Relaxed crystal structures

CsTi2F6 (C2/c), relaxed in r2SCAN+U:
{"group": "C2/c", "cell": {"a": 10.674, "b": 10.61, "c": 7.497, "beta": 134.44}, "sites": [["Cs", "4e", 0, 0.3767, 0.25], ["Ti", "4a", 0, 0, 0], ["Ti", "4c", 0.25, 0.25, 0], ["F", "4e", 0, 0.0827, 0.25], ["F", "4e", 0, 0.6856, 0.25], ["F", "8f", 0.2021, 0.1339, 0.1452], ["F", "8f", 0.2104, 0.1172, 0.773]]}

CaTiF4 (I41/amd), relaxed in r2SCAN+U:
{"group": "I4_1/amd", "origin": 2, "cell": {"a": 5.302, "c": 10.594}, "sites": [["Ca", "4a", 0, 0.75, 0.125], ["Ti", "4b", 0, 0.25, 0.375], ["F", "16f", 0.2605, 0, 0]]}

Li2TiF4 (Fd-3m), relaxed in r2SCAN+U:
{"group": "Fd-3m", "origin": 2, "cell": {"a": 8.538}, "sites": [["Ti", "8a", 0.125, 0.125, 0.125], ["Li", "16d", 0.5, 0.5, 0.5], ["F", "32e", 0.2623, 0.2623, 0.2623]]}

SrTiF4 (I41/amd), relaxed in r2SCAN+U:
{"group": "I4_1/amd", "origin": 2, "cell": {"a": 5.508, "c": 10.848}, "sites": [["Sr", "4a", 0, 0.75, 0.125], ["Ti", "4b", 0, 0.25, 0.375], ["F", "16f", 0.2741, 0, 0]]}

SrTiF4 (I41/amd), relaxed in r2SCAN:
{"group": "I4_1/amd", "origin": 2, "cell": {"a": 5.493, "c": 10.813}, "sites": [["Sr", "4a", 0, 0.75, 0.125], ["Ti", "4b", 0, 0.25, 0.375], ["F", "16f", 0.2753, 0, 0]]}

FrTi2F6 (C2/c), relaxed in r2SCAN+U:
{"group": "C2/c", "cell": {"a": 10.731, "b": 10.676, "c": 7.564, "beta": 134.71}, "sites": [["Fr", "4e", 0, 0.376, 0.25], ["Ti", "4a", 0, 0, 0], ["Ti", "4c", 0.25, 0.25, 0], ["F", "4e", 0, 0.0783, 0.25], ["F", "4e", 0, 0.6852, 0.25], ["F", "8f", 0.1995, 0.1332, 0.1396], ["F", "8f", 0.2066, 0.1197, 0.7688]]}

NaTiF4 (Fdd2), relaxed in r2SCAN+U:
{"group": "Fdd2", "cell": {"a": 9.931, "b": 9.682, "c": 6.543}, "sites": [["Ti", "8a", 0, 0, 0], ["Na", "8a", 0, 0, 0.4868], ["F", "16b", 0.1523, 0.1464, 0.0185], ["F", "16b", 0.1584, 0.1469, 0.4504]]}

TiF3 (I41), relaxed in r2SCAN+U:
{"group": "I4_1", "cell": {"a": 9.055, "c": 8.585}, "sites": [["Ti", "8b", 0.1165, 0.6302, 0], ["F", "8b", 0.0937, 0.4041, 0.9988], ["F", "8b", 0.1191, 0.8478, 0.9808], ["F", "8b", 0.1217, 0.6683, 0.7683]]}

KTi2F7 (C2/c), relaxed in r2SCAN+U:
{"group": "C2/c", "cell": {"a": 13.051, "b": 7.8, "c": 7.675, "beta": 125.48}, "sites": [["K", "4a", 0, 0, 0], ["Ti", "4b", 0, 0.5, 0], ["Ti", "4c", 0.25, 0.25, 0], ["F", "4e", 0, 0.4256, 0.25], ["F", "8f", 0.1272, 0.32, 0.0685], ["F", "8f", 0.1277, 0.3333, 0.6904], ["F", "8f", 0.166, 0.0383, 0.9113]]}
